Relaxed structures: amorphous Zr64Lu18Y11Al7 oxynitride with 32% N

A learned potential made each cell by melting and quenching, and DFT then relaxed it at 0 K.

A cell of the glass, with its volume free (Al3Lu7N20O41Y4Zr25), relaxed in r2SCAN+rVV10:
100
Lattice="11.0092 0 0 0 11.0092 0 0 0 11.0092" pbc="T T T"
O 6.264 10.309 0.074
O 0.608 6.279 0.194
Zr 1.895 10.744 0.179
O 9.504 2.564 0.418
O 8.05 5.386 0.355
Zr 5.26 1.03 0.546
Lu 2.387 7.499 0.565
O 5.981 7.189 0.958
Zr 6.303 5.097 1.423
Zr 7.325 8.729 1.386
O 0.417 0.481 1.711
O 3.228 0.623 1.748
O 4.724 3.79 1.767
N 8.697 10.709 1.819
N 1.251 3.596 1.918
N 9.16 7.679 1.905
O 3.496 6.545 2.048
O 1.505 8.96 2.024
Zr 10.421 9.34 1.976
O 7.228 3.444 2.09
O 5.748 0.94 2.594
Lu 9.07 2.664 2.631
Zr 1.621 1.67 2.782
Lu 3.091 4.667 2.787
N 6.618 9.066 3.236
O 6.691 5.96 3.322
Lu 4.961 7.542 3.334
N 9.593 4.726 3.417
Al 0.284 4.12 3.508
O 3.673 9.281 3.496
Zr 7.409 10.918 3.602
Y 5.739 2.947 3.668
Al 1.8 9.379 3.738
Zr 4.074 0.172 3.8
O 3.456 2.411 3.941
Zr 8.635 6.376 3.873
O 10.879 9.626 3.916
N 0.046 2.329 3.977
O 7.822 1.966 4.279
O 1.482 5.027 4.409
O 4.359 5.068 4.491
N 2.042 0.09 4.611
O 5.65 0.099 5.033
O 1.852 8.26 5.102
O 8.344 10.189 5.342
O 9.834 7.592 5.405
Al 9.967 9.376 5.383
O 5.313 7.514 5.479
Zr 0.401 1.331 5.696
O 5.897 3.493 5.822
N 7.926 5.657 5.837
Zr 1.079 6.506 5.831
Zr 5.862 5.617 5.941
Lu 8.152 3.409 5.988
Y 3.235 3.669 5.994
Lu 6.113 9.361 6.236
O 9.779 2.118 6.483
Zr 2.113 9.895 6.661
N 10.842 10.363 6.703
O 1.58 2.425 6.836
N 2.446 5.582 7.005
O 10.72 5.646 7.09
O 3.976 9.075 7.118
Y 8.64 0.517 7.244
O 3.409 0.476 7.317
Zr 8.976 6.774 7.339
O 7.806 8.524 7.537
O 1.409 7.98 7.572
Zr 3.617 7.13 7.789
N 7.576 2.548 7.932
N 5.224 5.82 7.928
O 4.005 2.987 7.996
N 6.205 10.868 8.016
Zr 5.746 1.843 8.321
Zr 2.289 1.659 8.678
O 7.957 5.746 8.766
Zr 10.956 9.375 8.834
N 1.861 10.368 8.838
Zr 0.893 5.921 8.895
N 10.293 7.401 9.044
Zr 4.098 10.109 9.029
O 5.434 8.386 9.145
Zr 7.302 9.661 9.311
N 9.114 10.711 9.28
Lu 3.894 4.594 9.402
O 1.844 3.869 9.539
N 2.872 6.561 9.599
Zr 6.372 6.641 9.686
O 10.241 4.663 9.84
Y 8.1 3.686 9.859
N 3.872 0.99 10.018
N 0.793 1.467 10.286
O 6.355 2.168 10.331
O 5.713 4.863 10.438
O 7.926 8.005 10.387
O 3.31 9.318 10.805
Zr 9.606 6.642 10.904
N 0.026 9.665 10.921
Zr 9.893 0.54 10.999
Zr 0.459 3.433 10.969

A cell of the glass, with its volume free (Al2Lu7N19O41Y4Zr25), relaxed in r2SCAN+rVV10:
98
Lattice="10.9936 0 0 0 10.9936 0 0 0 10.9936" pbc="T T T"
Zr 8.235 2.14 0.117
N 1.045 3.661 0.169
O 0.118 9.058 0.277
O 9.427 0.613 0.356
O 3.24 6.054 0.411
Lu 7.539 5.164 0.607
Zr 6.774 9.775 0.56
Zr 9.646 7.566 0.89
O 1.516 0.504 1.148
Al 5.428 1.308 1.416
O 9.061 3.604 1.353
Lu 3.856 4.271 1.375
N 5.868 8.168 1.353
O 3.096 8.617 1.505
O 3.85 2.052 1.556
N 0.133 6.103 1.701
Zr 0.067 3.96 1.848
O 6.839 2.243 1.881
O 5.778 5.055 1.909
Zr 2.06 6.739 2.007
O 5.275 10.693 1.997
Y 10.451 10.636 2.068
O 7.947 10.148 2.333
N 8.338 6.617 2.444
O 10.059 8.566 2.789
Zr 4.775 8.926 2.883
Lu 2.496 0.969 2.985
N 2.676 5.078 3.05
O 1.1 2.601 3.056
O 9.525 1.209 3.407
Zr 6.66 5.869 3.507
Zr 7.685 2.042 3.743
Zr 10.502 6.622 3.725
Zr 8.191 8.76 3.726
N 1.327 7.461 4
O 3.606 10.445 4.052
N 0.836 10.603 4.056
N 6.365 7.945 4.182
N 7.482 4.059 4.297
O 10.736 4.604 4.378
O 3.823 8.08 4.641
N 6.244 1.268 4.901
O 3.447 2.22 4.877
Zr 1.607 3.279 4.933
Y 2.965 6.119 5.049
Zr 2.035 9.27 5.03
O 5.182 5.569 5.108
Zr 10.345 0.637 5.209
O 9.302 7.326 5.24
O 8.852 9.982 5.313
Zr 4.509 0.438 5.622
Zr 9.125 4.059 5.634
Y 5.528 3.469 5.745
N 0.695 1.957 6.047
N 8.805 2.069 6.022
Zr 5.484 7.726 6.105
O 2.292 4.523 6.409
N 5.538 9.69 6.618
Zr 10.027 8.508 6.748
O 1.155 8.189 6.799
N 2.847 10.558 6.841
Y 7.431 0.036 6.864
O 7.364 4.163 7.003
O 10.732 10.571 7.132
O 3.741 7.05 7.165
O 9.894 4.352 7.512
O 6.768 6.913 7.508
Zr 1.388 0.754 7.611
N 5.341 1.129 7.643
N 4.714 3.985 7.906
Al 2.275 7.529 8.035
O 8.528 9.313 7.953
Zr 8.567 2.846 8.2
O 9.869 7.174 8.193
Zr 2.767 4.337 8.418
Zr 4.405 10.171 8.378
Zr 6.278 5.068 8.454
O 1.839 2.572 8.565
O 8.343 0.931 8.828
O 1.646 6.031 8.795
Zr 8.014 7.622 9.151
Zr 5.182 2.158 9.338
O 2.968 8.626 9.291
Lu 10.618 5.146 9.379
O 0.87 0.297 9.584
Lu 9.778 10.427 9.581
N 6.978 3.466 9.735
O 5.703 9.229 9.717
O 3.607 0.534 9.821
O 9.663 3.108 9.819
O 6.281 6.322 10.094
O 3.653 3.334 10.23
N 9.034 6.22 10.432
Zr 2.006 1.983 10.63
Lu 4.599 7.558 10.734
N 8.453 8.921 10.688
O 6.255 0.963 10.833
Lu 2.032 9.802 10.902

A cell of the glass, with its volume free (Al3Lu7N19O42Y5Zr24), relaxed in r2SCAN+rVV10:
100
Lattice="10.9326 0 0 0 10.9326 0 0 0 10.9326" pbc="T T T"
Zr 8.781 1.116 0.222
Lu 1.067 0.099 0.26
Zr 5.751 2.901 0.534
O 3.492 3.094 0.45
Zr 9.266 4.181 0.591
O 2.529 5.901 0.552
Y 10.661 8.115 0.555
Zr 7.458 7.015 0.686
N 3.791 8.802 0.753
O 5.663 4.971 0.908
O 5.325 0.821 0.975
N 7.761 2.799 1.321
Zr 4.46 6.854 1.373
O 10.544 1.066 1.721
O 8.026 10.874 1.678
O 2.576 0.947 1.775
O 8.392 5.586 1.881
Zr 4.009 10.403 1.899
O 0.56 9.56 2.018
Al 3.409 2.507 2.118
O 10.832 4.072 2.068
Zr 1.706 5.33 2.235
O 8.951 8.368 2.158
N 6.162 7.225 2.432
O 0.45 6.929 2.456
O 5.08 2.858 2.613
Lu 6.701 1.16 2.867
Zr 9.646 10.31 2.883
O 2.271 3.425 3.105
Y 6.718 4.545 3.066
Zr 0.306 2.308 3.18
N 3.152 6.475 3.155
Lu 9.457 6.533 3.501
O 5.307 10.504 3.473
O 2.897 9.568 3.577
Zr 1.297 8.412 3.784
Lu 6.691 8.784 3.827
O 7.898 10.635 4.151
O 1.515 1.217 4.494
N 9.774 1.643 4.457
O 7.02 2.461 4.641
N 10.726 9.663 4.641
N 8.367 5.045 4.74
O 8.315 7.78 4.808
O 5.643 5.209 4.87
O 4.01 2.074 4.991
Zr 4.04 6.555 5.013
N 0.479 4.116 5.132
O 10.909 7 5.083
Y 3.703 10.869 5.158
Zr 2.315 3.036 5.487
Zr 9.515 3.589 5.592
O 2.347 7.598 5.695
N 5.703 7.886 5.736
Zr 7.93 0.941 5.839
Zr 0.121 0.447 5.955
N 3.122 4.89 5.985
Zr 7.232 6.297 6.026
Y 5.429 3.35 6.102
Zr 9.76 8.367 6.242
Zr 1.23 5.846 6.294
O 5.402 10.747 6.483
O 7.937 9.933 6.71
O 2.22 10.452 6.846
Al 6.253 9.255 6.87
O 1.354 1.85 6.997
N 9.496 1.797 7.071
O 6.742 1.964 7.18
O 6.674 4.82 7.418
N 8.397 7.33 7.506
N 10.564 9.836 7.488
O 9.613 4.387 7.642
O 3.796 2.05 7.726
N 0.456 7.029 7.916
Al 2.549 0.808 8.084
Zr 1.42 8.904 8.094
Zr 0.09 2.773 8.465
N 1.465 4.316 8.516
Lu 5.559 0.777 8.56
Lu 7.923 3.077 8.596
O 3.094 7.683 8.73
O 6.168 9.462 8.661
Zr 9.437 6.191 8.852
Y 8.586 9.696 8.909
O 3.631 10.66 9.109
O 3.762 5.214 9.273
Zr 3.343 3.295 9.38
Lu 5.872 5.365 9.4
O 7.598 0.829 9.544
O 1.624 1.523 9.495
N 5.561 3.064 9.458
Zr 1.833 6.067 9.495
Zr 4.451 8.759 9.732
N 9.771 2.72 10.113
N 8.054 5.174 10.088
O 1.183 9.102 10.07
O 8.826 7.886 10.245
O 10.852 6.019 10.537
N 5.738 7.292 10.491
O 9.941 10.457 10.57

A cell of the glass, with its volume free (Al3Lu7N20O41Y4Zr25), relaxed in r2SCAN+rVV10:
100
Lattice="11.0101 0 0 0 11.0101 0 0 0 11.0101" pbc="T T T"
O 7.555 5.843 0.068
O 1.178 8.046 0.089
Zr 3.573 3.634 0.441
O 2.309 5.394 0.37
N 10.533 5.824 0.356
Zr 9.261 4.155 0.583
Lu 4.254 10.897 0.654
Zr 3.272 7.205 0.757
Zr 1.245 1.416 0.938
O 2.167 10.41 0.962
N 3.344 1.849 1.21
O 7.126 7.966 1.409
O 10.491 2.733 1.528
N 10.502 10.784 1.605
Zr 6.327 5.764 1.699
O 4.85 4.305 2.004
O 7.902 4.292 2.137
Zr 0.39 6.459 2.128
Lu 8.751 9.514 2.084
O 4.664 7.08 2.259
O 5.323 10.443 2.447
O 2.106 7.844 2.503
Zr 1.06 9.754 2.517
O 8.005 0.452 2.766
O 10.437 8.298 2.852
Zr 5.913 8.614 2.971
O 1.911 5.37 3.182
N 1.338 0.56 3.301
Lu 6.134 1.306 3.261
Y 9.994 1.277 3.29
O 6.788 6.217 3.631
N 10.229 5.788 3.738
O 4.097 1.856 3.95
Zr 4.355 3.94 3.99
N 7.69 8.802 4.129
Y 8.296 4.604 4.293
Zr 2.926 7.087 4.344
O 6.26 3.349 4.451
O 4.705 8.314 4.556
Zr 9.461 7.583 4.72
Zr 2.291 1.544 4.803
O 0.349 2.464 4.806
Zr 0.844 4.67 4.83
O 8.612 2.407 5.114
N 4.411 5.667 5.092
O 2.662 3.574 5.165
O 9.609 10.657 5.215
O 6.18 0.639 5.278
N 2.262 8.68 5.451
Zr 6 6.866 5.57
Zr 7.524 10.207 5.727
N 1.787 6.04 5.921
Al 10.121 2.473 6.063
O 10.209 4.254 6.092
N 8.185 6.48 6.069
O 10.654 8.217 6.151
Lu 3.939 9.797 6.198
Zr 6.745 2.423 6.392
O 2.625 0.619 6.543
N 6.096 8.906 6.614
O 5.005 3.019 7.149
Y 3.533 4.863 7.102
Zr 10.372 10.221 7.068
Zr 1.539 7.698 7.162
N 10.401 1.416 7.525
O 7.875 3.735 7.649
N 8.538 9.68 7.622
Lu 9.463 5.314 7.707
N 5.719 6.275 7.711
Zr 7.513 7.834 7.768
N 7.087 1.09 7.971
O 3.26 8.868 8.01
O 1.88 3.771 8.088
Lu 1.46 1.711 8.547
O 0.207 6.311 8.461
N 0.491 9.064 8.576
O 2.82 6.332 8.696
Lu 4.966 1.57 8.856
Zr 8.856 2.249 8.881
Zr 4.63 7.642 9.034
O 8.701 6.817 9.155
O 3.211 0.461 9.325
O 10.221 3.855 9.369
Y 6.422 4.794 9.4
Zr 7.389 10.452 9.419
N 6.561 8.479 9.54
Zr 1.184 4.889 9.656
Zr 2.05 9.755 9.844
O 4.808 3.395 9.902
Zr 10.557 7.691 9.941
N 0.634 0.414 10.161
O 8.833 0.674 10.178
O 5.881 0.354 10.374
O 7.855 3.289 10.363
O 1.672 3.015 10.546
O 4.931 6.161 10.72
Al 7.729 7.649 10.718
N 3.834 8.794 10.697
N 9.083 9.047 10.779
Al 10.12 10.667 10.825

A cell of the glass, with its volume free (Al3Lu7N20O43Y4Zr26), relaxed in r2SCAN+rVV10:
103
Lattice="11.0606 0 0 0 11.0606 0 0 0 11.0606" pbc="T T T"
O 7.864 2.43 0.04
O 10.333 0.068 0.241
Zr 2.419 6.507 0.173
O 3.506 1.902 0.478
O 10.765 2.889 0.519
Zr 8.182 7.325 0.527
Zr 6.003 10.146 0.511
Zr 11.053 9.232 0.632
Zr 4.001 3.878 0.744
O 1.857 10.136 0.706
Al 0.328 4.48 0.895
O 4.419 6.121 0.928
Y 1.481 1.338 1.149
Zr 7.139 4.045 1.18
Zr 9.265 1.716 1.32
N 2.111 4.46 1.431
O 9.993 7.57 1.412
N 7.176 8.738 1.6
O 6.09 0.588 1.724
O 4.465 9.237 1.885
O 7.232 5.999 1.995
N 2.056 7.249 2.194
N 5.447 3.69 2.293
O 10.842 5.23 2.48
Zr 2.551 9.423 2.467
Y 5.261 7.301 2.583
N 8.491 3.113 2.697
N 0.298 9.401 2.65
O 0.035 1.925 2.801
O 8.898 0.317 2.851
O 2.4 0.343 3.047
Y 4.536 1.286 3.066
Zr 0.156 7.4 3.122
Zr 2.258 5.063 3.477
Lu 7.918 9.448 3.483
Zr 10.329 3.565 3.762
O 3.303 3.206 3.886
Y 11.003 0.07 4.002
Lu 8.107 6.137 3.958
O 9.387 7.869 4.173
N 3.983 5.894 4.31
Zr 7.923 1.426 4.367
Zr 5.209 4.134 4.441
O 6.007 2.14 4.502
N 6.588 7.82 4.458
O 6.505 10.795 4.551
O 3.389 9.077 4.693
O 1.124 6.551 4.818
O 1.013 4.009 4.917
O 9.758 5.207 5.202
N 9.57 2.456 5.275
N 7.018 4.857 5.361
Zr 5.372 9.228 5.412
O 0.654 9.427 5.396
O 3.743 0.726 5.485
N 9.157 10.736 5.467
Lu 2.469 2.606 5.902
O 0.925 0.948 5.991
Zr 3.05 6.937 6.023
Lu 9.774 8.711 6.043
Zr 2.277 10.36 6.112
Al 0.353 5.443 6.185
O 4.618 3.245 6.304
Zr 5.61 1.278 6.528
Zr 8.5 3.969 6.517
Lu 6.611 6.635 6.742
Zr 9.871 1.064 6.785
N 4.752 7.809 6.781
N 7.582 1.944 6.875
N 2.12 5.419 7.086
O 7.936 8.32 7.097
O 5.615 10.376 7.172
O 10.723 7.056 7.347
O 2.213 8.496 7.355
O 10.641 4.479 7.673
O 8.123 5.375 7.941
O 2.898 10.774 8.014
N 2.627 2.658 8.169
O 5.445 5.628 8.173
Lu 4.576 3.765 8.402
O 10.827 10.198 8.4
Zr 0.601 8.373 8.547
Lu 4.244 9.122 8.55
O 5.356 1.758 8.641
Zr 1.591 4.299 8.721
N 9.553 1.563 8.774
Zr 7.907 9.022 8.983
Zr 7.54 1.54 9.249
Zr 9.634 5.829 9.17
Zr 3.29 1.032 9.475
Al 10.777 0.551 9.602
N 9.487 7.917 9.797
N 3.222 4.866 9.941
O 3.661 7.546 9.907
O 1.332 1.062 9.998
Zr 5.239 6.282 10.021
N 6.573 7.898 9.988
N 7.416 10.772 9.982
O 4.466 10.528 10.199
O 0.394 5.345 10.376
O 1.127 7.996 10.409
O 5.766 4.208 10.586
O 8.495 5.36 10.789

A cell of the glass, with its volume free (Al2Lu7N20O43Y5Zr26), relaxed in r2SCAN+rVV10:
103
Lattice="11.1505 0 0 0 11.1505 0 0 0 11.1505" pbc="T T T"
Zr 6.553 4.795 0.282
O 2.668 10.543 0.297
O 8.521 0.126 0.448
O 1.045 2.572 0.457
O 6.308 6.851 0.589
O 8.487 5.143 0.653
O 6.087 0.931 0.867
O 4.409 5.123 0.898
Zr 6.94 10.056 0.895
Zr 8.208 2.097 0.969
O 4.839 9.293 1.129
Zr 4.433 7.163 1.287
O 0.056 10.959 1.427
O 6.789 3.446 1.748
Zr 2.772 3.744 1.651
Zr 0.303 8.812 1.708
Lu 10.288 4.905 1.815
N 10.047 7.275 1.82
O 2.142 8.027 1.787
N 2.685 1.424 2.071
O 9.672 2.694 2.303
Zr 3.472 10.593 2.31
Zr 0.597 1.661 2.353
O 7.61 9.129 2.632
Y 5.483 2.085 2.784
O 7.62 0.859 2.902
N 1.003 3.806 2.893
O 4.081 3.734 3.228
O 4.172 6.824 3.228
N 5.093 11.117 3.458
Zr 9.162 7.558 3.61
O 9.588 5.459 3.743
N 11.1 8.362 4.035
Lu 2.365 7.629 4.133
N 2.701 9.876 4.059
O 11.016 1.045 4.168
Zr 6.975 10.406 4.201
Lu 8.945 1.765 4.273
Y 5.007 5.206 4.474
O 6.958 6.28 4.534
O 6.827 3.32 4.557
Zr 0.439 3.914 4.849
Lu 0.739 10.37 4.993
Al 4.177 10.612 5.027
O 8.345 9.057 5.128
Zr 8.239 4.813 5.308
O 9.731 3.375 5.415
O 1.01 5.666 5.594
O 3.541 6.327 5.726
N 5.511 9.458 5.681
N 7.794 0.567 5.803
O 1.837 2.997 5.974
Lu 6.913 7.777 6.128
Zr 11.015 7.527 6.226
O 1.887 8.296 6.219
N 4.471 0.812 6.327
N 9.146 6.528 6.252
Lu 6.103 2.373 6.367
N 1.739 0.054 6.726
N 10.634 9.543 6.722
N 4.65 3.997 6.83
Zr 2.694 4.697 6.903
Zr 8.79 10.313 6.991
N 7.587 4.23 7.306
Zr 2.775 1.576 7.396
Zr 3.455 7.653 7.356
O 5.639 6.724 7.497
Zr 5.629 10.617 7.554
Al 5.938 4.981 7.813
O 7.312 9.216 7.826
Zr 9.432 5.623 8.171
O 11.06 6.964 8.161
Zr 0.854 10.221 8.172
O 6.519 1.301 8.276
O 10.291 3.764 8.257
O 4.652 9.022 8.32
N 2.781 6.077 8.425
O 9.427 0.196 8.647
Y 8.573 2.391 8.645
N 2.224 3.318 8.765
O 2.205 8.881 8.945
O 3.807 0.597 9.129
O 8.036 6.487 9.256
N 0.94 0.655 9.491
Y 6.3 7.733 9.511
O 5.592 5.079 9.557
Zr 0.394 3.665 9.918
Zr 3.504 4.617 9.947
Y 1.276 7.005 9.982
O 5.766 10.421 10.061
Zr 5.542 1.499 10.183
O 10.595 5.548 10.23
Zr 3.854 9.569 10.205
O 7.136 2.877 10.359
O 3.909 7.556 10.471
Zr 10.321 0.341 10.56
N 9.793 2.282 10.622
Zr 2.447 1.309 10.788
O 11.003 8.617 10.829
O 7.785 8.818 10.783
N 4.049 2.712 10.992
Lu 9.179 7.219 11.001
N 1.889 4.984 11.132
